Relaxed structures from a DFT study of a Si dangling bond (backed by three O) near the interface of nitrided SiO2 on Si(001)

They can include metastable forms and reference structures, such as a clean host or a free molecule. Learned potentials proposed many of the starting structures, and made any amorphous part.

A periodic cell (H4N9O79Si169, charge -1), relaxed in r2SCAN:
261
Lattice="12.1738 0 0 0 12.1738 0 0.1774 0.0424 29.7856" pbc="T T T"
O 0.742 5.766 0.13
O 4.87 9.847 0.165
O 7.213 2.594 0.311
Si 10.696 11.719 0.321
Si 1.609 0.288 0.358
Si 4.027 5.378 0.546
Si 8.764 3.047 0.55
O 1.281 3.41 0.644
Si 10.769 7.888 0.582
Si 6.369 10.366 0.599
Si 5.781 1.912 0.662
Si 8.484 6.987 0.701
Si 3.421 9.277 0.706
Si 0.068 6.344 1.552
Si 9.79 1.255 1.727
Si 1.409 2.204 1.744
Si 10.935 9.874 1.809
Si 4.853 3.663 1.9
Si 8.613 4.965 1.879
Si 3.755 7.29 1.866
Si 7.353 8.638 1.889
Si 6.103 0.034 1.997
Si 2.416 10.932 1.956
Si 11.639 1.839 3.097
Si 10.556 5.444 3.087
Si 1.836 6.755 3.116
Si 8.025 0.616 3.213
Si 3.076 2.969 3.247
Si 6.739 4.324 3.192
Si 5.559 7.918 3.231
Si 9.16 9.282 3.242
Si 0.592 10.301 3.239
Si 4.237 11.638 3.292
Si 9.852 7.326 4.444
Si 0.033 0.024 4.526
Si 7.376 2.475 4.529
Si 11.051 3.649 4.518
Si 2.427 4.884 4.481
Si 6.146 6.106 4.596
Si 1.248 8.505 4.582
Si 4.896 9.757 4.563
Si 3.698 1.243 4.684
Si 8.572 11.025 4.657
Si 5.571 1.86 5.946
Si 9.204 3.08 5.889
Si 0.658 4.277 5.91
Si 4.267 5.488 5.878
Si 8.021 6.722 5.869
Si 11.598 7.917 5.917
Si 3.084 9.133 5.924
Si 6.718 10.379 5.939
Si 1.833 0.62 5.951
Si 10.425 11.611 5.957
Si 6.135 0.022 7.306
Si 9.8 1.267 7.284
Si 1.257 2.469 7.291
Si 4.913 3.69 7.274
Si 8.596 4.907 7.262
Si 12.216 6.1 7.277
Si 3.688 7.301 7.276
Si 7.368 8.533 7.256
Si 11.015 9.751 7.285
Si 2.468 10.956 7.285
Si 7.979 0.627 8.637
Si 3.089 3.07 8.646
Si 6.748 4.312 8.622
Si 10.403 5.514 8.648
Si 1.866 6.706 8.649
Si 5.532 7.914 8.619
Si 9.178 9.149 8.636
Si 4.295 11.579 8.641
Si 11.614 1.869 8.656
Si 0.664 10.337 8.658
Si 3.679 1.232 9.99
Si 7.363 2.467 9.963
Si 11.024 3.704 10.007
Si 2.502 4.901 10.027
Si 6.145 6.122 10.023
Si 9.782 7.334 10.021
Si 1.256 8.514 10.037
Si 4.896 9.735 9.989
Si 8.572 10.969 9.999
Si 12.229 12.186 9.98
Si 5.524 1.853 11.299
Si 9.187 3.094 11.325
Si 6.726 10.345 11.333
Si 10.418 11.569 11.337
Si 1.865 0.604 11.365
Si 0.677 4.286 11.383
Si 4.321 5.541 11.408
Si 7.966 6.721 11.401
Si 11.595 7.931 11.408
Si 3.08 9.127 11.395
Si 9.834 1.26 12.624
Si 6.076 12.183 12.636
Si 1.304 2.442 12.717
Si 4.982 3.674 12.682
Si 8.582 4.873 12.748
Si 7.334 8.553 12.749
Si 12.213 6.093 12.758
Si 3.705 7.359 12.831
Si 10.991 9.778 12.764
Si 2.417 10.941 12.752
Si 7.955 0.661 13.855
Si 11.643 1.814 14.048
Si 3.183 3.051 14.02
Si 4.264 11.558 14.043
Si 6.765 4.253 14.117
Si 10.412 5.418 14.13
Si 9.154 9.182 14.103
Si 1.822 6.735 14.151
Si 5.561 7.979 14.203
Si 0.606 10.355 14.2
Si 8.522 11.134 15.31
Si 3.748 1.226 15.389
Si 7.406 2.36 15.363
Si 2.521 4.84 15.366
Si 9.787 7.29 15.381
Si 12.18 0.049 15.538
Si 11.037 3.568 15.497
Si 6.161 6.05 15.504
Si 1.17 8.523 15.605
Si 4.951 9.885 15.56
Si 5.751 1.284 16.628
Si 9.36 2.41 16.682
Si 0.878 3.87 16.711
Si 4.164 5.82 16.732
Si 7.932 6.972 16.734
Si 6.612 11.225 16.702
Si 10.108 12.172 16.706
Si 1.857 0.914 16.753
Si 3.175 8.893 16.814
Si 11.371 8.07 16.899
H 10.79 9.441 16.932
O 3.696 7.358 17.025
O 7.256 8.493 17.01
O 1.386 2.406 17.285
H 5.577 1.85 17.992
O 0.736 4.902 17.961
O 2.317 12.15 18.022
O 9.011 3.215 18.11
O 4.22 5.166 18.227
N 9.951 11.333 18.247
O 0.404 10.475 18.401
N 7.174 10.802 18.36
Si 7.036 9.096 18.52
N 2.997 9.487 18.455
Si 1.942 10.792 18.84
Si 8.402 6.682 19.035
O 5.555 8.718 19.005
Si 8.466 11.662 19.107
Si 11.183 10.568 19.232
O 8.184 1.092 19.281
Si 11.177 7.473 19.264
O 8.123 8.276 19.416
Si 8.374 2.694 19.516
Si 0.835 5.228 19.544
O 7.129 5.832 19.534
Si 4.069 8.738 19.616
Si 3.807 5.59 19.747
N 9.942 6.198 19.675
O 0.42 6.793 19.732
O 6.899 3.285 19.891
O 3.705 7.194 19.954
O 2.335 4.981 20.087
N 10.941 9.015 20.064
O 11.876 4.334 20.273
O 1.966 11.026 20.437
O 11.318 11.708 20.397
Si 6.548 4.731 20.561
O 8.746 11.143 20.617
Si 10.361 4.79 20.705
O 4.945 4.92 20.685
N 9.393 3.29 20.794
O 4.061 9.632 20.97
Si 10.071 11.659 21.443
Si 2.933 10.579 21.659
Si 10.703 8.988 21.83
O 7.352 4.993 21.936
O 9.794 0.889 22.094
O 10.501 5.325 22.242
Si 9.307 2.401 22.318
O 9.441 8.143 22.303
O 3.497 11.953 22.294
O 10.484 10.492 22.44
O 12.089 8.504 22.533
O 2.213 9.707 22.796
O 7.844 2.265 23.039
O 5.858 0.531 23.093
O 10.403 2.997 23.328
Si 7.075 5.692 23.384
Si 11.007 4.48 23.534
O 5.474 5.488 23.471
O 7.418 7.246 23.513
Si 4.319 0.336 23.558
O 0.445 4.434 23.585
Si 0.947 9.124 23.607
Si 8.86 8.081 23.927
Si 6.996 1.254 24.003
O 2.915 5.237 23.982
O 3.855 1.79 24.148
O 8.335 9.697 24.236
O 7.822 4.794 24.525
O 0.378 10.319 24.524
O 7.933 0.128 24.616
Si 4.388 5.435 24.626
O 1.381 7.929 24.605
Si 1.589 4.641 24.695
O 4.158 11.418 24.744
O 10.422 5.001 24.937
Si 8.714 10.979 25.121
O 10.274 11.46 25.085
O 6.18 1.986 25.244
Si 4.623 2.477 25.435
O 1.879 3.291 25.535
O 4.64 4.097 25.514
O 4.522 6.803 25.479
Si 8.994 4.667 25.634
Si 11.649 10.916 25.709
O 1.125 5.649 25.844
O 5.365 9.401 25.886
Si 0.876 7.214 25.965
Si 4.361 10.657 26.137
O 9.042 3.157 26.249
O 11.487 7.366 26.294
Si 5.274 7.869 26.443
O 0.34 12.046 26.482
O 2.978 10.007 26.703
O 8.36 10.755 26.696
O 6.741 7.358 26.802
N 3.766 2.045 26.893
O 8.74 5.652 26.871
O 11.277 9.851 26.859
Si 2.282 2.931 27.062
O 1.703 7.77 27.227
Si 10.813 8.395 27.327
O 4.853 11.747 27.253
O 9.215 8.212 27.38
O 10.796 1.504 27.476
Si 8.15 7.008 27.485
Si 9.388 2.275 27.566
Si 12.234 0.842 27.746
H 7.268 1.333 27.71
O 1.153 2.014 27.727
O 4.301 7.959 27.746
Si 2.87 8.735 27.714
N 8.232 1.05 27.84
Si 4.205 0.848 28.04
O 2.327 4.239 28.047
Si 8.445 11.547 28.096
O 9.533 3.311 28.83
O 11.396 8.152 28.812
O 9.867 11.334 28.881
O 2.945 0.411 28.968
O 5.335 1.485 29.009
O 7.304 10.862 29.026
O 7.893 6.752 29.06
H 5.113 5.619 29.173
O 2.567 9.189 29.225
N 0.208 0.108 29.338
Si 2.084 4.696 29.599

A periodic cell (H4N9O79Si169, charge +1), relaxed in r2SCAN:
261
Lattice="12.1738 0 0 0 12.1738 0 0.1774 0.0424 29.7856" pbc="T T T"
O 0.751 5.772 0.11
O 4.854 9.849 0.154
O 7.225 2.583 0.287
Si 1.627 0.295 0.382
Si 10.707 11.722 0.353
Si 4.038 5.387 0.55
Si 8.771 3.044 0.554
O 1.29 3.412 0.636
Si 10.747 7.866 0.556
Si 6.349 10.361 0.617
Si 5.787 1.916 0.662
Si 8.481 7.014 0.73
Si 3.41 9.289 0.729
Si 0.071 6.345 1.534
Si 9.797 1.262 1.741
Si 1.415 2.216 1.752
Si 10.954 9.859 1.787
Si 4.857 3.666 1.897
Si 8.603 4.968 1.866
Si 3.753 7.295 1.87
Si 7.34 8.648 1.915
Si 6.105 0.039 2.001
Si 2.428 10.944 1.98
Si 11.648 1.846 3.104
Si 10.555 5.446 3.073
Si 1.831 6.759 3.112
Si 8.028 0.617 3.218
Si 6.74 4.324 3.192
Si 5.549 7.919 3.247
Si 9.174 9.284 3.237
Si 0.595 10.3 3.241
Si 3.083 2.974 3.251
Si 4.248 11.647 3.309
Si 9.857 7.327 4.44
Si 0.034 0.025 4.528
Si 7.38 2.477 4.532
Si 11.053 3.658 4.515
Si 2.427 4.889 4.48
Si 6.147 6.104 4.599
Si 1.252 8.506 4.584
Si 4.899 9.762 4.575
Si 3.702 1.252 4.692
Si 8.585 11.026 4.656
Si 9.208 3.083 5.888
Si 0.66 4.282 5.908
Si 4.268 5.49 5.879
Si 8.026 6.723 5.866
Si 11.601 7.918 5.916
Si 3.085 9.135 5.929
Si 6.729 10.379 5.939
Si 1.836 0.62 5.952
Si 5.576 1.865 5.951
Si 10.431 11.615 5.961
Si 6.143 0.024 7.305
Si 9.805 1.271 7.285
Si 1.258 2.471 7.289
Si 4.915 3.694 7.277
Si 8.601 4.91 7.261
Si 0.046 6.103 7.277
Si 3.692 7.303 7.277
Si 7.377 8.533 7.256
Si 11.02 9.753 7.285
Si 2.471 10.958 7.288
Si 7.984 0.63 8.637
Si 3.092 3.07 8.644
Si 6.752 4.316 8.622
Si 10.408 5.515 8.648
Si 1.87 6.708 8.649
Si 5.538 7.915 8.618
Si 9.184 9.15 8.637
Si 4.301 11.581 8.64
Si 11.618 1.871 8.656
Si 0.668 10.339 8.659
Si 0.06 0.014 9.98
Si 3.684 1.233 9.988
Si 7.366 2.47 9.961
Si 11.029 3.705 10.006
Si 2.506 4.902 10.024
Si 6.151 6.125 10.022
Si 9.788 7.335 10.02
Si 1.261 8.515 10.036
Si 4.902 9.736 9.987
Si 8.578 10.971 9.997
Si 5.528 1.855 11.298
Si 9.191 3.094 11.322
Si 6.732 10.347 11.331
Si 10.422 11.571 11.336
Si 1.87 0.606 11.364
Si 0.682 4.286 11.381
Si 4.326 5.543 11.404
Si 7.973 6.722 11.398
Si 11.601 7.932 11.406
Si 3.086 9.128 11.392
Si 9.837 1.261 12.623
Si 6.083 12.185 12.635
Si 1.31 2.445 12.716
Si 4.984 3.677 12.679
Si 8.586 4.873 12.744
Si 7.341 8.555 12.745
Si 2.424 10.942 12.749
Si 12.219 6.093 12.755
Si 3.71 7.359 12.827
Si 10.997 9.779 12.761
Si 7.96 0.661 13.858
Si 11.645 1.817 14.044
Si 3.188 3.057 14.02
Si 4.27 11.561 14.039
Si 6.77 4.25 14.111
Si 10.418 5.415 14.123
Si 1.829 6.732 14.147
Si 9.159 9.186 14.1
Si 5.567 7.98 14.196
Si 0.611 10.359 14.194
Si 8.526 11.132 15.315
Si 3.755 1.23 15.384
Si 7.406 2.361 15.364
Si 2.523 4.842 15.375
Si 9.789 7.287 15.371
Si 12.185 0.053 15.534
Si 11.041 3.57 15.495
Si 6.158 6.045 15.495
Si 1.185 8.526 15.595
Si 4.959 9.884 15.552
Si 5.752 1.285 16.632
Si 1.864 0.921 16.741
Si 9.361 2.416 16.676
Si 0.878 3.868 16.712
Si 4.171 5.82 16.734
Si 7.93 6.97 16.713
Si 6.614 11.226 16.701
Si 10.111 12.183 16.699
Si 3.19 8.889 16.802
Si 11.38 8.069 16.879
O 3.71 7.358 17.049
O 7.265 8.489 17.023
H 10.784 9.432 16.975
O 1.389 2.406 17.291
H 5.581 1.842 18.001
O 0.718 4.884 17.981
O 2.328 12.155 18.012
O 9.013 3.212 18.121
O 4.242 5.171 18.239
N 9.962 11.354 18.268
N 3.015 9.49 18.45
O 0.417 10.472 18.391
N 7.182 10.798 18.373
Si 7.046 9.093 18.523
Si 1.96 10.796 18.816
Si 8.414 6.676 19.005
O 5.578 8.705 19.043
Si 8.466 11.662 19.109
Si 11.2 7.443 19.222
Si 11.199 10.577 19.205
O 8.188 1.087 19.322
O 8.137 8.269 19.433
Si 8.376 2.69 19.516
Si 0.845 5.213 19.553
O 7.153 5.841 19.569
Si 4.075 8.737 19.608
Si 3.807 5.596 19.746
N 9.95 6.193 19.672
O 0.428 6.782 19.747
O 6.903 3.282 19.909
O 3.705 7.198 19.972
O 2.345 4.974 20.098
N 10.973 9.002 20.054
O 11.888 4.333 20.316
O 1.962 11.024 20.418
O 11.345 11.662 20.43
Si 6.537 4.728 20.545
O 8.746 11.146 20.637
Si 10.366 4.787 20.697
O 4.946 4.932 20.703
N 9.393 3.287 20.808
O 4.069 9.634 20.971
Si 10.079 11.663 21.437
Si 2.937 10.592 21.628
Si 10.828 9.021 21.772
O 7.327 4.995 21.958
O 9.854 0.884 22.129
O 10.46 5.351 22.24
Si 9.315 2.389 22.317
O 9.538 8.102 22.314
O 3.479 11.966 22.277
O 10.431 10.451 22.443
O 12.101 8.478 22.588
O 2.208 9.736 22.779
O 7.844 2.212 23.027
O 5.843 0.484 23.079
O 10.348 3.029 23.37
Si 7.021 5.559 23.422
Si 10.941 4.517 23.546
O 5.433 5.631 23.487
Si 8.529 8.326 23.486
Si 4.298 0.318 23.551
Si 1.008 9.114 23.629
O 0.37 4.477 23.656
O 7.539 7.135 23.676
Si 6.977 1.212 23.977
O 2.872 5.228 23.984
O 3.857 1.773 24.144
O 8.462 9.602 24.378
O 7.91 12.196 24.534
O 7.713 4.688 24.573
Si 4.332 5.441 24.639
O 1.498 7.913 24.584
O 0.374 10.256 24.568
Si 1.554 4.65 24.73
O 4.14 11.387 24.726
O 10.263 5.113 24.891
O 10.32 11.467 25.074
O 6.188 1.937 25.23
Si 8.777 11.047 25.208
Si 4.628 2.453 25.429
O 4.679 4.078 25.441
O 1.871 3.3 25.547
O 4.428 6.785 25.527
Si 8.927 4.594 25.665
Si 11.685 10.905 25.755
O 1.122 5.676 25.883
Si 0.902 7.249 25.939
O 5.319 9.374 25.888
O 11.485 7.476 26.082
Si 4.33 10.655 26.141
O 9.09 3.098 26.237
Si 5.192 7.854 26.482
O 0.38 12.02 26.514
O 2.945 10.022 26.713
O 8.388 10.757 26.727
O 6.667 7.321 26.784
N 3.775 2.051 26.888
O 8.603 5.575 26.882
O 11.206 9.864 26.886
O 9.169 8.123 27.009
Si 2.287 2.933 27.076
O 1.612 7.843 27.246
Si 10.756 8.363 27.226
O 4.844 11.749 27.234
Si 8.095 6.992 27.445
O 10.8 1.445 27.464
Si 9.409 2.239 27.591
O 1.148 2.018 27.722
Si 12.255 0.828 27.778
N 8.231 1.036 27.847
H 7.268 1.348 27.849
O 4.227 7.964 27.776
Si 2.81 8.772 27.751
Si 4.212 0.85 28.045
O 2.344 4.243 28.045
Si 8.446 11.547 28.158
O 11.206 7.997 28.715
O 9.552 3.295 28.824
O 9.869 11.321 28.911
O 2.949 0.425 28.966
O 5.362 1.478 28.993
O 7.958 6.9 29.028
O 7.288 10.839 29.026
H 5.119 5.627 29.169
O 2.525 9.224 29.257
N 0.221 0.105 29.356
Si 2.098 4.701 29.604

A periodic cell (H4N9O79Si169, charge +1), relaxed in r2SCAN:
261
Lattice="12.1738 0 0 0 12.1738 0 0.1774 0.0424 29.7856" pbc="T T T"
O 0.762 5.812 0.135
O 4.869 9.897 0.131
O 7.232 2.609 0.324
Si 1.649 0.37 0.364
Si 10.739 11.817 0.364
Si 8.768 3.109 0.562
O 1.329 3.443 0.604
Si 4.057 5.426 0.556
Si 10.801 7.923 0.574
Si 6.353 10.418 0.623
Si 5.79 1.949 0.68
Si 8.519 7.025 0.694
Si 3.414 9.32 0.666
Si 0.085 6.374 1.565
Si 1.438 2.271 1.748
Si 9.803 1.325 1.751
Si 10.962 9.921 1.791
Si 4.864 3.703 1.908
Si 8.615 5.013 1.894
Si 3.756 7.341 1.854
Si 7.352 8.667 1.866
Si 2.424 10.968 1.932
Si 6.093 0.073 2.025
Si 11.663 1.885 3.105
Si 10.568 5.47 3.094
Si 1.85 6.787 3.121
Si 8.031 0.647 3.22
Si 6.744 4.354 3.204
Si 5.562 7.948 3.223
Si 9.171 9.308 3.217
Si 0.61 10.33 3.232
Si 3.091 3.011 3.261
Si 4.228 11.661 3.302
Si 9.854 7.353 4.439
Si 0.038 0.048 4.522
Si 7.375 2.498 4.538
Si 11.056 3.676 4.529
Si 2.431 4.915 4.493
Si 6.139 6.134 4.597
Si 1.252 8.531 4.583
Si 4.896 9.776 4.565
Si 8.576 11.04 4.647
Si 3.688 1.266 4.689
Si 5.567 1.868 5.949
Si 9.205 3.091 5.893
Si 0.662 4.294 5.918
Si 4.269 5.503 5.888
Si 8.021 6.737 5.865
Si 11.599 7.933 5.916
Si 3.086 9.14 5.929
Si 6.721 10.388 5.936
Si 10.427 11.62 5.949
Si 1.829 0.631 5.957
Si 6.128 0.025 7.306
Si 9.792 1.268 7.281
Si 1.248 2.474 7.296
Si 4.905 3.692 7.279
Si 8.588 4.915 7.262
Si 12.207 6.11 7.281
Si 3.68 7.306 7.286
Si 7.362 8.539 7.258
Si 11.007 9.758 7.285
Si 2.461 10.958 7.287
Si 7.972 0.619 8.636
Si 3.083 3.057 8.649
Si 6.741 4.306 8.625
Si 5.526 7.908 8.626
Si 9.171 9.145 8.64
Si 4.287 11.571 8.643
Si 11.602 1.863 8.655
Si 10.394 5.51 8.651
Si 1.857 6.697 8.655
Si 0.656 10.331 8.658
Si 3.662 1.213 9.998
Si 7.348 2.452 9.963
Si 11.006 3.691 10.009
Si 2.484 4.879 10.028
Si 6.129 6.107 10.028
Si 9.764 7.322 10.025
Si 1.236 8.499 10.036
Si 4.88 9.724 9.994
Si 8.555 10.958 10.003
Si 12.212 12.176 9.977
Si 5.515 1.819 11.301
Si 9.169 3.071 11.327
Si 6.71 10.323 11.34
Si 10.403 11.551 11.336
Si 1.84 0.582 11.371
Si 0.661 4.253 11.386
Si 4.303 5.507 11.408
Si 7.95 6.696 11.407
Si 11.58 7.903 11.409
Si 3.058 9.103 11.393
Si 9.811 1.234 12.63
Si 1.272 2.408 12.736
Si 4.956 3.63 12.679
Si 6.061 12.151 12.653
Si 8.553 4.839 12.754
Si 12.193 6.055 12.756
Si 3.672 7.322 12.82
Si 7.306 8.524 12.755
Si 10.969 9.75 12.755
Si 2.38 10.909 12.751
Si 7.947 0.62 13.875
Si 3.163 3.003 14.025
Si 4.225 11.518 14.035
Si 11.604 1.774 14.073
Si 6.734 4.194 14.117
Si 10.396 5.362 14.124
Si 9.137 9.153 14.095
Si 1.799 6.689 14.152
Si 5.521 7.924 14.191
Si 0.568 10.315 14.209
Si 9.768 7.245 15.345
Si 8.504 11.08 15.331
Si 3.704 1.17 15.399
Si 7.371 2.307 15.385
Si 2.5 4.791 15.367
Si 10.995 3.522 15.532
Si 6.1 5.984 15.489
Si 4.879 9.816 15.532
Si 1.134 8.472 15.609
Si 12.13 12.169 15.563
Si 5.71 1.207 16.627
Si 6.544 11.13 16.639
Si 9.313 2.356 16.724
Si 0.86 3.813 16.701
Si 7.907 6.88 16.656
Si 1.809 0.855 16.765
Si 4.119 5.777 16.76
Si 3.12 8.846 16.833
Si 10.071 12.107 16.776
Si 11.344 7.953 16.903
O 7.234 8.39 16.974
O 3.642 7.311 17.064
H 10.763 9.316 17.117
O 1.352 2.352 17.299
H 5.542 1.738 18.007
O 0.766 4.857 17.956
O 2.226 12.083 18.048
O 8.941 3.133 18.174
O 4.178 5.132 18.267
N 7.09 10.672 18.292
N 9.898 11.282 18.381
Si 6.982 8.964 18.476
N 2.94 9.436 18.488
O 0.329 10.424 18.613
Si 8.344 6.519 18.939
Si 1.902 10.747 18.909
O 5.505 8.577 18.97
Si 8.307 11.571 19.059
Si 11.108 7.21 19.211
O 8.039 0.989 19.253
Si 11.056 10.369 19.311
O 7.041 5.682 19.391
O 8.056 8.114 19.395
Si 8.293 2.564 19.553
Si 0.818 5.067 19.552
N 9.857 5.974 19.64
Si 4.034 8.672 19.613
Si 3.758 5.542 19.784
O 0.325 6.603 19.824
O 6.856 3.189 20.007
O 3.629 7.147 20.013
N 10.834 8.738 20.047
O 2.309 4.88 20.138
O 11.845 4.104 20.18
Si 6.501 4.685 20.532
O 2.012 11.02 20.503
Si 10.339 4.554 20.645
O 8.356 11.035 20.596
O 4.913 4.893 20.734
N 9.382 3.047 20.826
O 11.037 11.189 20.756
O 4.13 9.614 20.941
Si 9.623 11.358 21.517
Si 3.088 10.637 21.651
O 7.383 5.092 21.844
Si 10.903 8.808 21.758
O 9.591 0.589 22.223
O 10.533 5.095 22.173
O 3.68 12.035 22.201
O 0.156 9.157 22.334
Si 9.382 2.206 22.37
O 9.631 9.888 22.359
O 10.217 7.724 22.8
O 2.501 9.861 22.94
O 5.982 0.595 23.071
O 10.632 2.752 23.235
Si 7.204 5.872 23.247
O 7.712 7.461 23.191
O 8.013 2.264 23.268
Si 11.135 4.286 23.446
Si 8.905 8.528 23.353
Si 4.436 0.391 23.517
O 0.574 4.371 23.489
O 5.615 5.874 23.457
Si 1.135 9.382 23.612
O 3.039 5.315 23.923
Si 7.081 1.208 24.091
O 3.959 1.829 24.126
O 7.955 5.063 24.423
O 1.311 8.022 24.446
Si 1.695 4.704 24.604
Si 4.511 5.534 24.574
O 8.643 9.464 24.616
O 0.523 10.5 24.58
O 7.916 12.087 24.576
O 4.282 11.454 24.688
O 10.516 4.861 24.82
O 10.36 11.464 25.066
O 6.25 1.908 25.324
O 4.864 4.136 25.322
Si 8.832 10.978 25.282
Si 4.713 2.517 25.421
O 2.023 3.413 25.507
O 4.551 6.835 25.533
Si 9.078 4.721 25.559
O 1.118 5.747 25.67
Si 0.878 7.305 25.837
Si 11.755 11.018 25.775
O 5.435 9.448 25.894
Si 4.42 10.716 26.107
O 8.991 3.245 26.232
O 11.483 7.492 26.162
Si 5.319 7.918 26.47
O 0.37 12.182 26.532
O 3.026 10.055 26.63
O 8.904 5.804 26.721
O 6.803 7.394 26.773
O 8.449 10.81 26.812
N 3.838 2.161 26.886
O 11.371 9.924 26.888
Si 2.348 3.047 27.054
O 1.724 7.856 27.086
O 4.861 11.823 27.221
O 9.265 8.302 27.279
Si 10.87 8.455 27.312
Si 8.232 7.071 27.447
O 10.81 1.64 27.458
Si 9.383 2.381 27.569
O 1.18 2.156 27.685
O 4.323 8.025 27.746
Si 2.886 8.794 27.661
Si 12.254 0.998 27.784
N 8.248 1.135 27.828
H 7.277 1.425 27.811
Si 4.236 0.927 28.029
O 2.37 4.362 28.023
Si 8.474 11.657 28.193
O 9.503 3.416 28.825
O 11.418 8.111 28.776
O 2.954 0.513 28.935
O 9.911 11.439 28.914
O 5.377 1.522 29.007
O 8.018 6.761 29.002
O 7.314 10.975 29.076
H 5.146 5.663 29.181
O 2.562 9.236 29.168
N 0.23 0.246 29.354
Si 2.119 4.76 29.599
